Relaxed point defects in Bi24V2O41 (P222)

Each is one defect in a periodic cell, named by the atoms that it adds and removes. Nearby atoms may have rearranged, and its site needn't be the most stable one. Unless it was free, the lattice is the bulk crystal's, which may come from another functional.

One O vacancy (Bi24O40V2), relaxed in r2SCAN:
66
Lattice="0 -10.2655 0 -10.2714 -10.2655 0 0 -20.531 -10.322" pbc="T T T"
O -7.673 -37.299 -10.225
O -2.599 -24.294 -10.225
Bi -6.94 -32.615 -10.085
Bi -3.331 -28.978 -10.085
O -9.278 -29.802 -9.32
O -0.993 -21.525 -9.32
O -5.059 -28.277 -8.95
O -5.213 -23.05 -8.95
Bi -10.042 -34.119 -8.506
Bi -6.955 -25.915 -8.495
Bi -3.316 -25.413 -8.495
Bi -0.229 -17.208 -8.506
O -8.226 -32.84 -8.276
O -2.045 -28.753 -8.276
O -1.365 -25.745 -7.789
O -8.907 -25.582 -7.789
O -6.499 -30.715 -7.696
O -3.772 -20.613 -7.696
O -7.178 -27.707 -7.202
O -3.093 -23.62 -7.202
Bi -8.451 -31.042 -6.992
Bi -5.358 -28.989 -6.973
Bi -4.914 -22.338 -6.973
Bi -1.82 -20.285 -6.992
O -10.188 -28.183 -6.536
O -0.084 -23.145 -6.536
O -6.13 -24.668 -6.161
O -4.142 -16.394 -6.161
Bi -8.462 -27.482 -5.398
Bi -1.81 -13.58 -5.398
O -7.741 -21.9 -5.259
O -2.531 -19.162 -5.259
V -5.136 -15.398 -5.161
O -2.531 -21.9 -5.063
O -7.741 -19.162 -5.063
Bi -8.462 -23.846 -4.924
Bi -1.81 -17.216 -4.924
O -6.13 -16.394 -4.161
O -4.142 -14.402 -4.161
O -10.188 -23.145 -3.786
O -0.084 -7.652 -3.786
Bi -8.451 -20.285 -3.33
Bi -4.914 -18.724 -3.349
Bi -5.358 -12.073 -3.349
Bi -1.82 -10.511 -3.33
O -7.178 -23.62 -3.12
O -3.093 -17.441 -3.12
O -6.499 -20.613 -2.626
O -3.772 -10.184 -2.626
O -8.907 -15.48 -2.533
O -1.365 -15.316 -2.533
O -8.226 -18.488 -2.046
O -2.045 -12.309 -2.046
Bi -10.042 -17.208 -1.816
Bi -3.316 -15.649 -1.827
Bi -6.955 -15.147 -1.827
Bi -0.229 -13.588 -1.816
O -5.213 -18.012 -1.372
O -5.059 -12.785 -1.372
O -9.278 -21.525 -1.002
O -0.993 -9.272 -1.002
Bi -3.331 -12.084 -0.237
Bi -6.94 -8.447 -0.237
O -7.673 -14.028 -0.097
O -2.599 -6.503 -0.097
V 0 0 0
